Relaxed surfaces of IrAl4Zn2 (Cmcm)

Miller indices refer to the conventional cell with roughly a = 7.4 Å, b = 6.4 Å, c = 9.0 Å. A slab's termination, or an adsorbate's site, needn't be the most stable one. Unless it was free, the lattice is the bulk crystal's, which may come from another functional.

A (111) slab (16 Al, 4 Ir and 8 Zn atoms), relaxed in r2SCAN with the first 12 atoms held:
28
Lattice="4.9336 0 0 0.7238 10.1224 0 0 0 21.6779" pbc="T T F"
Al 3.198 1.111 9.466
Ir 4.08 3.547 9.638
Al 4.013 8.489 9.854
Zn 1.605 9.939 9.882
Al 5.222 5.838 10.074
Al 1.566 3.214 10.242
Al 1.92 7.619 11.436
Al 3.198 4.996 11.604
Zn 1.881 0.894 11.796
Al 4.407 2.344 11.824
Ir 4.339 7.287 12.04
Al 5.222 9.722 12.212
Al 4.253 7.304 7.325
Al 2.63 9.813 7.301
Zn 2.451 3.074 7.602
Al 5.266 4.734 7.586
Al 0.277 1.861 7.9
Ir 5.058 9.61 7.863
Zn 2.785 5.474 8.383
Zn 1.661 7.612 8.582
Zn 1.825 3.222 13.096
Zn 0.701 5.359 13.295
Ir 3.361 1.223 13.815
Al 3.209 8.973 13.778
Al 3.153 6.1 14.092
Zn 1.035 7.759 14.076
Al 0.856 1.02 14.377
Al 4.166 3.529 14.353

A (111) slab (16 Al, 4 Ir and 8 Zn atoms), relaxed in r2SCAN with the first 14 atoms held:
28
Lattice="4.9336 0 0 0.7238 10.1224 0 0 0 21.6779" pbc="T T F"
Al 4.253 7.304 6.075
Al 2.63 9.813 6.051
Al 5.266 4.734 6.336
Zn 2.451 3.074 6.352
Al 0.277 1.861 6.65
Ir 5.058 9.61 6.613
Zn 2.785 5.474 7.133
Zn 1.661 7.612 7.332
Al 3.198 1.111 8.216
Ir 4.08 3.547 8.388
Al 4.013 8.489 8.604
Zn 1.605 9.939 8.632
Al 5.222 5.838 8.824
Al 1.566 3.214 8.992
Al 1.891 7.615 10.148
Al 3.103 5.054 10.241
Zn 1.855 0.954 10.507
Al 4.422 2.437 10.607
Ir 4.302 7.267 10.845
Al 5.197 9.721 10.977
Zn 1.848 3.263 11.856
Zn 0.626 5.337 12.076
Ir 3.342 1.228 12.541
Al 3.172 8.982 12.493
Al 3.092 6.025 12.808
Zn 1.045 7.74 12.812
Al 0.843 1.029 13.099
Al 4.162 3.492 13.179

A (111) slab with Cl added as an adsorbate (32 Al, 1 Cl, 8 Ir and 16 Zn atoms), relaxed in r2SCAN with the first 28 atoms held:
57
Lattice="9.8673 0 0 0.7238 10.1224 0 0 0 21.6779" pbc="T T F"
Al 4.253 7.304 6.075
Al 9.187 7.304 6.075
Al 2.63 9.813 6.051
Al 7.563 9.813 6.051
Al 5.266 4.734 6.336
Al 10.2 4.734 6.336
Zn 2.451 3.074 6.352
Zn 7.385 3.074 6.352
Al 0.277 1.861 6.65
Al 5.211 1.861 6.65
Ir 5.058 9.61 6.613
Ir 9.992 9.61 6.613
Zn 2.785 5.474 7.133
Zn 7.719 5.474 7.133
Zn 1.661 7.612 7.332
Zn 6.594 7.612 7.332
Al 3.198 1.111 8.216
Al 8.131 1.111 8.216
Ir 4.08 3.547 8.388
Ir 9.014 3.547 8.388
Al 4.013 8.489 8.604
Al 8.946 8.489 8.604
Zn 1.605 9.939 8.632
Zn 6.539 9.939 8.632
Al 5.222 5.838 8.824
Al 10.156 5.838 8.824
Al 1.566 3.214 8.992
Al 6.5 3.214 8.992
Al 1.916 7.597 10.129
Al 6.833 7.609 10.119
Al 3.145 5.027 10.261
Al 8.051 5.02 10.299
Zn 1.882 0.971 10.502
Zn 6.794 0.955 10.492
Al 9.362 2.264 10.494
Al 4.44 2.392 10.581
Ir 4.319 7.262 10.817
Ir 9.244 7.261 10.855
Al 5.23 9.705 10.983
Al 10.194 9.66 11.007
Zn 0.762 5.27 11.658
Zn 6.802 3.243 11.875
Zn 1.902 3.223 11.986
Zn 5.611 5.359 12.095
Ir 3.38 1.203 12.54
Ir 8.306 1.202 12.509
Al 3.176 8.962 12.467
Al 8.09 9.002 12.461
Al 3.133 5.999 12.807
Al 7.942 6.243 12.762
Zn 1.084 7.628 12.804
Zn 5.907 7.793 12.82
Al 9.289 3.378 13.024
Al 0.869 0.958 13.111
Al 5.817 1.038 13.118
Al 4.259 3.468 13.157
Cl 8.758 5.036 14.59

A (111) slab with Cl added as an adsorbate (32 Al, 1 Cl, 8 Ir and 16 Zn atoms), relaxed in r2SCAN with the first 28 atoms held:
57
Lattice="9.8673 0 0 0.7238 10.1224 0 0 0 21.6779" pbc="T T F"
Al 4.253 7.304 6.075
Al 9.187 7.304 6.075
Al 2.63 9.813 6.051
Al 7.563 9.813 6.051
Al 5.266 4.734 6.336
Al 10.2 4.734 6.336
Zn 2.451 3.074 6.352
Zn 7.385 3.074 6.352
Al 0.277 1.861 6.65
Al 5.211 1.861 6.65
Ir 5.058 9.61 6.613
Ir 9.992 9.61 6.613
Zn 2.785 5.474 7.133
Zn 7.719 5.474 7.133
Zn 1.661 7.612 7.332
Zn 6.594 7.612 7.332
Al 3.198 1.111 8.216
Al 8.131 1.111 8.216
Ir 4.08 3.547 8.388
Ir 9.014 3.547 8.388
Al 4.013 8.489 8.604
Al 8.946 8.489 8.604
Zn 1.605 9.939 8.632
Zn 6.539 9.939 8.632
Al 5.222 5.838 8.824
Al 10.156 5.838 8.824
Al 1.566 3.214 8.992
Al 6.5 3.214 8.992
Al 1.914 7.627 10.135
Al 3.091 5.068 10.217
Al 8.031 5.085 10.219
Al 6.821 7.635 10.186
Zn 6.766 0.943 10.506
Zn 1.859 0.951 10.507
Al 4.431 2.445 10.604
Al 9.367 2.453 10.602
Ir 9.27 7.282 10.847
Ir 4.314 7.269 10.868
Al 10.047 9.759 10.885
Al 5.116 9.705 10.994
Zn 1.818 3.282 11.849
Zn 6.806 3.265 11.835
Zn 5.568 5.326 12.036
Zn 0.637 5.408 12.217
Ir 8.279 1.239 12.523
Ir 3.334 1.261 12.529
Al 8.105 8.977 12.482
Zn 1.156 7.891 12.738
Al 3.106 6.023 12.787
Al 8.026 6.034 12.785
Al 3.432 8.948 12.94
Al 0.852 0.893 13.048
Zn 6.003 7.667 12.965
Al 5.775 1.043 13.077
Al 4.144 3.502 13.179
Al 9.114 3.476 13.187
Cl 4.472 8.093 14.816

A (111) slab with Cl added as an adsorbate (32 Al, 1 Cl, 8 Ir and 16 Zn atoms), relaxed in r2SCAN with the first 28 atoms held:
57
Lattice="9.8673 0 0 0.7238 10.1224 0 0 0 21.6779" pbc="T T F"
Al 4.253 7.304 6.075
Al 9.187 7.304 6.075
Al 2.63 9.813 6.051
Al 7.563 9.813 6.051
Al 5.266 4.734 6.336
Al 10.2 4.734 6.336
Zn 2.451 3.074 6.352
Zn 7.385 3.074 6.352
Al 0.277 1.861 6.65
Al 5.211 1.861 6.65
Ir 5.058 9.61 6.613
Ir 9.992 9.61 6.613
Zn 2.785 5.474 7.133
Zn 7.719 5.474 7.133
Zn 1.661 7.612 7.332
Zn 6.594 7.612 7.332
Al 3.198 1.111 8.216
Al 8.131 1.111 8.216
Ir 4.08 3.547 8.388
Ir 9.014 3.547 8.388
Al 4.013 8.489 8.604
Al 8.946 8.489 8.604
Zn 1.605 9.939 8.632
Zn 6.539 9.939 8.632
Al 5.222 5.838 8.824
Al 10.156 5.838 8.824
Al 1.566 3.214 8.992
Al 6.5 3.214 8.992
Al 7.932 5.149 10.105
Al 1.881 7.622 10.142
Al 6.805 7.658 10.144
Al 3.074 5.083 10.209
Zn 1.858 0.969 10.505
Zn 6.784 0.99 10.503
Al 4.452 2.483 10.627
Al 9.36 2.486 10.632
Ir 9.23 7.272 10.826
Ir 4.292 7.272 10.851
Al 10.12 9.738 10.936
Al 5.19 9.746 10.954
Zn 1.847 3.272 11.867
Zn 6.875 3.329 11.943
Zn 5.521 5.331 12.081
Zn 0.551 5.317 12.165
Ir 3.359 1.24 12.528
Ir 8.305 1.257 12.516
Al 3.189 8.981 12.48
Al 8.117 9.009 12.478
Al 7.991 6.006 12.713
Al 3.05 6.017 12.798
Zn 1.039 7.762 12.793
Zn 5.989 7.756 12.793
Al 0.854 0.946 13.093
Al 5.804 1.047 13.089
Al 4.138 3.49 13.219
Al 9.152 3.398 13.512
Cl 9.629 3.728 15.574

A (111) slab with OH added as an adsorbate (32 Al, 1 H, 8 Ir, 1 O and 16 Zn atoms), relaxed in r2SCAN with the first 28 atoms held:
58
Lattice="9.8673 0 0 0.7238 10.1224 0 0 0 21.6779" pbc="T T F"
Al 4.253 7.304 6.075
Al 9.187 7.304 6.075
Al 2.63 9.813 6.051
Al 7.563 9.813 6.051
Al 5.266 4.734 6.336
Al 10.2 4.734 6.336
Zn 2.451 3.074 6.352
Zn 7.385 3.074 6.352
Al 0.277 1.861 6.65
Al 5.211 1.861 6.65
Ir 5.058 9.61 6.613
Ir 9.992 9.61 6.613
Zn 2.785 5.474 7.133
Zn 7.719 5.474 7.133
Zn 1.661 7.612 7.332
Zn 6.594 7.612 7.332
Al 3.198 1.111 8.216
Al 8.131 1.111 8.216
Ir 4.08 3.547 8.388
Ir 9.014 3.547 8.388
Al 4.013 8.489 8.604
Al 8.946 8.489 8.604
Zn 1.605 9.939 8.632
Zn 6.539 9.939 8.632
Al 5.222 5.838 8.824
Al 10.156 5.838 8.824
Al 1.566 3.214 8.992
Al 6.5 3.214 8.992
Al 1.903 7.612 10.125
Al 6.852 7.599 10.135
Al 3.104 5.027 10.28
Al 8.096 5.019 10.274
Zn 1.869 0.939 10.495
Zn 6.805 0.985 10.506
Al 4.426 2.301 10.516
Al 9.367 2.372 10.572
Ir 9.261 7.266 10.824
Ir 4.311 7.26 10.859
Al 5.257 9.669 11.013
Al 10.168 9.696 11.008
Zn 5.72 5.265 11.598
Zn 1.842 3.222 11.815
Zn 6.826 3.232 12.026
Zn 0.693 5.358 12.085
Ir 3.371 1.219 12.522
Ir 8.306 1.206 12.544
Al 3.172 8.999 12.482
Al 8.091 8.968 12.46
Al 8.079 6.012 12.809
Al 3.057 6.188 12.77
Zn 6.011 7.607 12.81
Zn 1.015 7.755 12.826
Al 4.314 3.435 13.02
Al 0.881 1.04 13.12
Al 5.794 0.986 13.116
Al 9.198 3.473 13.139
O 3.729 4.932 14.004
H 3.133 4.742 14.739

A (111) slab with OH added as an adsorbate (32 Al, 1 H, 8 Ir, 1 O and 16 Zn atoms), relaxed in r2SCAN with the first 28 atoms held:
58
Lattice="9.8673 0 0 0.7238 10.1224 0 0 0 21.6779" pbc="T T F"
Al 4.253 7.304 6.075
Al 9.187 7.304 6.075
Al 2.63 9.813 6.051
Al 7.563 9.813 6.051
Al 5.266 4.734 6.336
Al 10.2 4.734 6.336
Zn 2.451 3.074 6.352
Zn 7.385 3.074 6.352
Al 0.277 1.861 6.65
Al 5.211 1.861 6.65
Ir 5.058 9.61 6.613
Ir 9.992 9.61 6.613
Zn 2.785 5.474 7.133
Zn 7.719 5.474 7.133
Zn 1.661 7.612 7.332
Zn 6.594 7.612 7.332
Al 3.198 1.111 8.216
Al 8.131 1.111 8.216
Ir 4.08 3.547 8.388
Ir 9.014 3.547 8.388
Al 4.013 8.489 8.604
Al 8.946 8.489 8.604
Zn 1.605 9.939 8.632
Zn 6.539 9.939 8.632
Al 5.222 5.838 8.824
Al 10.156 5.838 8.824
Al 1.566 3.214 8.992
Al 6.5 3.214 8.992
Al 1.912 7.628 10.135
Al 3.086 5.07 10.203
Al 8.032 5.085 10.222
Al 6.818 7.637 10.207
Zn 6.769 0.945 10.504
Zn 1.854 0.958 10.511
Al 4.43 2.436 10.597
Al 9.369 2.463 10.606
Ir 4.312 7.267 10.861
Ir 9.269 7.284 10.852
Al 10.041 9.763 10.879
Al 5.095 9.714 10.968
Zn 6.8 3.274 11.838
Zn 1.821 3.293 11.863
Zn 5.565 5.342 12.065
Zn 0.62 5.416 12.24
Ir 8.283 1.24 12.523
Ir 3.334 1.258 12.534
Al 8.109 8.979 12.485
Zn 1.175 7.908 12.736
Al 3.09 6.003 12.761
Al 8.014 6.05 12.786
Al 0.859 0.854 13.048
Zn 6.002 7.682 13.004
Al 3.477 8.933 12.958
Al 5.778 1.049 13.058
Al 4.154 3.496 13.174
Al 9.115 3.472 13.189
O 4.48 8.171 14.279
H 4.707 8.706 15.046

A (111) slab (32 Al, 8 Ir and 16 Zn atoms), relaxed in r2SCAN with the first 28 atoms held:
56
Lattice="9.8673 0 0 0.7238 10.1224 0 0 0 21.6779" pbc="T T F"
Al 4.253 7.304 6.075
Al 9.187 7.304 6.075
Al 2.63 9.813 6.051
Al 7.563 9.813 6.051
Al 5.266 4.734 6.336
Al 10.2 4.734 6.336
Zn 2.451 3.074 6.352
Zn 7.385 3.074 6.352
Al 0.277 1.861 6.65
Al 5.211 1.861 6.65
Ir 5.058 9.61 6.613
Ir 9.992 9.61 6.613
Zn 2.785 5.474 7.133
Zn 7.719 5.474 7.133
Zn 1.661 7.612 7.332
Zn 6.594 7.612 7.332
Al 3.198 1.111 8.216
Al 8.131 1.111 8.216
Ir 4.08 3.547 8.388
Ir 9.014 3.547 8.388
Al 4.013 8.489 8.604
Al 8.946 8.489 8.604
Zn 1.605 9.939 8.632
Zn 6.539 9.939 8.632
Al 5.222 5.838 8.824
Al 10.156 5.838 8.824
Al 1.566 3.214 8.992
Al 6.5 3.214 8.992
Al 1.888 7.616 10.139
Al 6.821 7.615 10.139
Al 3.091 5.065 10.224
Al 8.023 5.067 10.222
Zn 1.862 0.955 10.5
Zn 6.796 0.958 10.498
Al 4.432 2.436 10.6
Al 9.367 2.435 10.599
Ir 4.301 7.266 10.849
Ir 9.235 7.266 10.848
Al 5.201 9.718 10.97
Al 10.13 9.72 10.969
Zn 1.851 3.266 11.841
Zn 6.783 3.264 11.841
Zn 0.62 5.337 12.093
Zn 5.553 5.337 12.097
Ir 3.35 1.229 12.531
Ir 8.283 1.23 12.531
Al 3.176 8.987 12.488
Al 8.109 8.987 12.486
Al 3.083 6.018 12.801
Al 8.018 6.017 12.799
Zn 1.055 7.741 12.808
Zn 5.989 7.739 12.806
Al 0.851 1.031 13.092
Al 5.783 1.028 13.091
Al 4.152 3.484 13.181
Al 9.089 3.486 13.18
